Relaxed point defects in ZrCu4Te4 (P-43m)

Each is one defect in a periodic cell, named by the atoms that it adds and removes. Nearby atoms may have rearranged, and its site needn't be the most stable one. Unless it was free, the lattice is the bulk crystal's, which may come from another functional.

Zr in place of one Te atom (Cu24Te23Zr7, charge -1, atomic moments summing to 0.6 μB), loosely relaxed in r2SCAN+rVV10:
54
Lattice="-6.0447 -6.0447 6.0447 -6.0447 6.0447 6.0447 -6.0447 0 -12.0893" pbc="T T T"
Cu -5.824 0.19 -9.119
Te -7.518 1.555 -7.608
Cu -11.488 -3.163 -6.199
Cu -9.119 0.073 -6.091
Zr -6.194 -0.11 -5.899
Cu -3.156 -0.102 -5.943
Zr -11.816 -5.814 -5.778
Te -10.552 1.574 -4.56
Te -13.154 -2.036 -4.422
Te -7.914 -1.645 -4.404
Te -4.539 1.443 -4.348
Zr -10.53 -3.572 -3.665
Cu -11.927 -0.131 -3.072
Cu -15.098 -2.951 -2.966
Cu -6.22 -0.087 -2.948
Cu -9.217 2.998 -2.945
Te -13.559 1.604 -1.903
Te -7.909 -4.448 -1.494
Te -4.555 -1.565 -1.521
Te -16.535 -1.474 -1.52
Te -7.722 1.538 -1.483
Te -10.652 4.473 -1.512
Te -10.52 -1.54 -1.372
Cu -6.194 -3.011 0.001
Zr -12.493 -0.012 0.023
Cu -2.983 0.038 -0.021
Cu -12.333 2.97 0.025
Cu -6.111 3.024 0.023
Cu -12.03 -3.102 0.078
Cu -9.131 0.024 0.141
Zr -6.1 0.007 0.07
Cu -15.392 1.561 0.105
Te -1.535 -1.487 1.515
Te -4.468 1.634 1.538
Te -10.726 1.53 1.554
Te -7.683 4.413 1.632
Te -13.603 -1.803 1.69
Te -7.678 -1.538 1.66
Cu -13.909 1.542 1.962
Cu -3.072 -2.955 2.881
Cu -12.23 -0.034 3.041
Cu -6.085 0.119 2.997
Cu -9.094 -3.078 3.143
Cu -9.227 2.944 3.051
Te -4.429 -1.366 4.317
Te -7.513 -4.507 4.511
Te -10.62 -1.525 4.486
Te -7.596 1.629 4.499
Cu -9.387 0.327 5.761
Cu -6.042 3.135 6.015
Zr -6.1 -0.074 6.058
Zr -12.277 -0.007 6.069
Te -10.663 1.583 7.591
Cu -12.126 -0.078 9.11

Zr in place of one Te atom (Cu24Te23Zr7, charge -3, atomic moments summing to 0.6 μB), relaxed in r2SCAN+rVV10:
54
Lattice="-6.0447 -6.0447 6.0447 -6.0447 6.0447 6.0447 -6.0447 0 -12.0893" pbc="T T T"
Cu -5.767 0.192 -9.092
Te -7.517 1.537 -7.608
Cu -11.409 -3.157 -6.167
Cu -9.136 0.092 -6.097
Zr -6.202 -0.102 -5.887
Cu -3.154 -0.119 -5.905
Zr -11.705 -5.795 -5.758
Te -10.629 1.554 -4.587
Te -7.942 -1.584 -4.36
Te -13.037 -2.126 -4.334
Te -4.533 1.458 -4.346
Zr -10.422 -3.604 -3.613
Cu -15.046 -2.933 -2.981
Cu -12.007 -0.096 -3.038
Cu -6.222 -0.045 -2.943
Cu -9.318 2.911 -2.91
Te -13.604 1.697 -1.964
Te -7.947 -4.446 -1.502
Te -4.563 -1.566 -1.54
Te -16.506 -1.483 -1.545
Te -7.714 1.54 -1.454
Te -10.665 4.44 -1.458
Te -10.616 -1.513 -1.336
Cu -6.181 -3.021 0.002
Zr -12.807 -0.009 0.033
Cu -2.975 0.052 -0.038
Cu -12.366 2.961 0.028
Cu -6.077 3.041 0.019
Cu -12.089 -3.092 0.107
Cu -9.061 -0.039 0.118
Zr -6.076 -0.001 0.077
Cu -15.332 1.531 0.12
Te -1.505 -1.449 1.485
Te -10.763 1.436 1.484
Te -4.446 1.643 1.525
Te -7.665 4.41 1.625
Te -7.654 -1.562 1.673
Te -13.638 -1.899 1.801
Cu -13.762 1.759 1.938
Cu -3.122 -2.879 2.81
Cu -12.274 -0.051 3.043
Cu -6.088 0.149 2.984
Cu -9.316 2.922 2.957
Cu -9.083 -3.106 3.181
Te -4.451 -1.344 4.327
Te -7.619 1.707 4.395
Te -7.454 -4.524 4.515
Te -10.572 -1.513 4.503
Cu -9.198 0.204 5.838
Zr -6.263 -0.069 6.03
Zr -12.278 0.008 6.013
Cu -6.063 3.149 5.962
Te -10.608 1.542 7.539
Cu -12.1 -0.087 9.084

Zr in place of one Cu atom (Cu23Te24Zr7, charge +2, atomic moments summing to 0.6 μB), loosely relaxed in r2SCAN+rVV10:
54
Lattice="-6.0447 -6.0447 6.0447 -6.0447 6.0447 6.0447 -6.0447 0 -12.0893" pbc="T T T"
Cu -6.118 -0.066 -9.076
Cu -9.085 -3.018 -9.037
Te -7.609 1.596 -7.647
Cu -9.105 0.072 -6.124
Zr -5.976 0.077 -6.129
Te -10.643 -4.581 -4.608
Te -7.531 -1.448 -4.575
Te -10.531 1.566 -4.488
Cu -12.148 0.051 -3.058
Zr -9.065 -3.059 -3.029
Cu -5.984 0.065 -2.992
Cu -9.079 2.985 -3.014
Te -4.476 -1.555 -1.565
Te -13.665 1.581 -1.569
Te -7.6 1.571 -1.565
Te -10.499 4.486 -1.603
Te -10.598 -1.446 -1.477
Cu -15.112 -0.069 -0.069
Cu -12.035 3.038 -0.054
Cu -12.134 -2.999 0.043
Zr -6.052 -0.011 0.01
Cu -3.052 0.015 -0.003
Cu -6.03 3.003 -0.021
Cu -5.971 -3.007 0.071
Zr -12.173 0.069 0.094
Cu -9.026 0.065 0.068
Cu -9.068 5.966 0.072
Te -10.504 -4.461 1.555
Te -13.689 -1.574 1.598
Te -7.593 -1.557 1.589
Te -10.521 1.587 1.587
Te -4.48 1.563 1.554
Te -7.603 4.429 1.596
Cu -9.06 -3.014 3.001
Cu -12.032 -0.061 3.023
Cu -6.037 0.021 3.019
Cu -9.08 3.017 3.059
Te -7.645 -4.499 4.432
Te -4.484 4.445 4.444
Te -10.477 -1.578 4.478
Te -4.494 -1.552 4.455
Te -7.601 1.565 4.471
Te -13.544 1.467 4.607
Cu -6.117 -3.007 5.969
Cu -9.041 0.02 6.028
Zr -6.055 -0.012 6.046
Cu -6.044 2.999 6.046
Zr -6.153 5.941 5.952
Zr -12 -0.102 6.149
Te -7.623 -1.564 7.6
Te -10.481 1.542 7.643
Te -7.66 4.447 7.597
Cu -9.075 -3.025 9.03
Cu -12.085 -0.005 9.065

One interstitial Cu atom (Cu49Te48Zr12, charge +1), loosely relaxed in r2SCAN+rVV10:
109
Lattice="6.0447 12.0893 6.0447 6.0447 6.0447 -12.0893 -6.0447 12.0893 -6.0447" pbc="T T T"
Zr -0.002 18.131 -18.126
Te 1.529 19.719 -16.542
Cu 3.016 15.086 -15.105
Cu -0.009 18.102 -15.101
Cu 2.968 21.189 -15.05
Te 1.565 16.558 -13.655
Te 4.459 19.724 -13.608
Cu 3.021 12.06 -12.095
Cu -0.004 15.091 -12.088
Zr -0.002 18.112 -12.081
Cu 3.004 18.116 -12.075
Zr 6.034 18.129 -12.077
Cu 3.027 24.203 -12.066
Zr 6.043 24.168 -12.083
Te 4.482 10.526 -10.517
Te 1.576 13.643 -10.524
Te 7.595 13.672 -10.535
Te -1.569 16.551 -10.516
Te 4.462 16.562 -10.524
Te 1.553 19.683 -10.514
Te 7.606 19.679 -10.521
Te 4.473 22.62 -10.51
Cu 3.043 9.025 -9.085
Cu 0.03 12.043 -9.094
Cu 6.038 12.118 -9.068
Cu -3.031 15.085 -9.063
Cu 9.065 15.085 -9.063
Cu 6.035 18.105 -9.067
Cu 3.021 21.13 -9.068
Cu 9.064 21.141 -9.062
Cu 6.044 24.187 -9.063
Cu 3.005 15.117 -9.047
Cu -0.01 18.113 -9.049
Te 4.485 7.59 -7.599
Te 1.59 10.493 -7.634
Te 7.589 10.56 -7.585
Te -1.544 13.616 -7.647
Te 4.475 13.656 -7.608
Te 1.523 16.534 -7.577
Te 7.612 16.561 -7.61
Te 4.471 19.675 -7.608
Te 1.569 22.604 -7.611
Te 7.604 22.607 -7.618
Te 4.478 25.738 -7.608
Cu 0.031 9.028 -6.071
Zr 0.023 12.044 -6.068
Cu 3.043 12.053 -6.076
Cu 3.021 6.015 -6.044
Cu 6.04 9.06 -6.032
Cu -2.978 12.129 -6.004
Zr 6.026 12.099 -6.018
Cu -0.063 15.048 -5.993
Cu 6.039 15.105 -6.042
Zr -0.009 18.13 -6.027
Cu 3.012 18.1 -6.043
Zr 6.039 18.115 -6.039
Cu 9.069 18.134 -6.045
Cu -0.004 21.144 -6.043
Cu 6.043 21.148 -6.045
Cu 3.023 24.18 -6.046
Zr 6.043 24.171 -6.043
Te 1.574 7.593 -4.471
Te -1.556 10.481 -4.493
Te 4.464 10.508 -4.473
Te 1.593 13.627 -4.501
Te 7.598 13.653 -4.462
Te 4.47 16.558 -4.47
Te 10.522 16.567 -4.479
Te 1.566 19.688 -4.479
Te 7.603 19.688 -4.486
Te 4.47 22.604 -4.48
Cu -1.651 13.706 -4.402
Te -1.594 16.602 -4.442
Cu -0.052 12.138 -3.068
Cu -0.004 6.017 -3.025
Cu 3.007 9.064 -2.998
Cu 6.036 12.058 -3.019
Cu 3.016 15.084 -3.015
Cu 9.067 15.107 -3.016
Cu 0.025 18.144 -2.998
Cu 6.045 18.128 -3.022
Cu 3.01 21.155 -3.01
Te 1.577 4.481 -1.567
Te -1.565 7.589 -1.567
Te 4.48 7.603 -1.559
Te 1.528 10.55 -1.596
Te 4.478 13.634 -1.56
Te 1.576 16.568 -1.563
Te 7.607 16.565 -1.568
Te -1.555 19.701 -1.554
Te 4.482 19.692 -1.57
Te 1.591 22.643 -1.547
Cu -0.009 3.034 -0.021
Zr 0.004 6.037 0.002
Cu 3.013 6.071 -0.003
Cu -0.014 9.079 -0.012
Cu 3.015 12.06 -0.007
Zr 6.045 12.07 0.003
Cu 0.026 15.132 0.027
Cu 6.041 15.108 0.002
Cu 3.025 18.139 0.001
Zr 6.042 18.121 0.008
Cu 0.013 21.164 0
Te 4.475 10.516 1.576
Te 7.603 13.648 1.559
Te 4.467 16.561 1.567
Te 1.563 19.695 1.561
Cu 6.049 12.092 3.026
Te 4.486 13.649 4.486
